Ti2W2Ru (I4/mmm)

Ti2W2Ru was derived from Ti2Mo2Ru (I4/mmm; itself a constructed crystal) by replacing Mo by W.

Method
We optimised the atoms and lattice with plane-wave r2SCAN in our DFT code, keeping the symmetry. We then ran RPA@r2SCAN (VASP) on the result. For comparison we relaxed it with the hybrid HSE06 (our DFT code) and PBEsol (our DFT code).

Computing times, on virtual CPUs of a shared AMD EPYC server
Method | k-points | One run
r2SCAN (our DFT code) | 12×12×12 | 47 s on 1 CPU
r2SCAN (VASP) | 12×12×12 | not given
PBEsol (our DFT code) | 12×12×12 | 42 s on 1 CPU
SCAN (VASP) | 12×12×12 | not given
mBEEF (VASP) | 12×12×12 | not given
HSE06 (our DFT code) | 10×10×10 | 52 s on 8 CPUs
RPA@r2SCAN (VASP) | n/a | not given
One run is the wall time to compute the 5-atom cell from scratch, at fixed geometry with those k-points, plus any analysis of its bands, orbitals and charges, which differs between methods. The RPA's time for a cell covers about twenty starts of its program, on the primitive cell and several k-meshes, which count as one run.

The RPA's numerical error is about 5 meV per atom in a crystal with a clear gap and 15 in one without, or at times three times that, so it doesn't resolve smaller differences. HSE06 tends to make a metal's bands too wide and its moments too large, so a GGA is often nearer to measurement. The density of states is a broadened average over interpolated bands, and can be 20% or more from the value at the Fermi level itself.

Structure
The crystal is tetragonal (I4/mmm). Its primitive cell in extended XYZ format, in Å:
5
Lattice="0 -3.1181 0 -3.1181 0 0 1.5591 -1.5591 -7.867" pbc="T T T"
Ti -1.559 -1.559 -1.51
Ti 0 -3.118 -6.357
W -1.559 -1.559 -4.683
W 0 -3.118 -3.184
Ru 0 0 0

Properties
Property | Method and value
Formation energy (eV/atom) | r2SCAN gives −0.390, HSE06 gives −0.435, PBEsol gives −0.369, RPA@r2SCAN gives −0.322
Volume per atom (Å³) | r2SCAN gives 15.30, HSE06 gives 15.18, PBEsol gives 15.00
Bulk modulus (GPa) | PBEsol gives 234
Density of states at E_F (states/eV per atom) | r2SCAN gives 0.57, HSE06 gives 0.45, PBEsol gives 0.57
Shear modulus (GPa) | PBEsol gives 107
Debye temperature from elasticity (K) | PBEsol gives 394
Highest phonon at Γ (cm⁻¹) | r2SCAN gives 343, HSE06 gives 353, PBEsol gives 341

It has no band gap in r2SCAN, and the states at the Fermi level are mainly W d and Ti d. It has none in HSE06 either.

Stability
At 0 K, r2SCAN finds no imaginary vibration at the zone centre.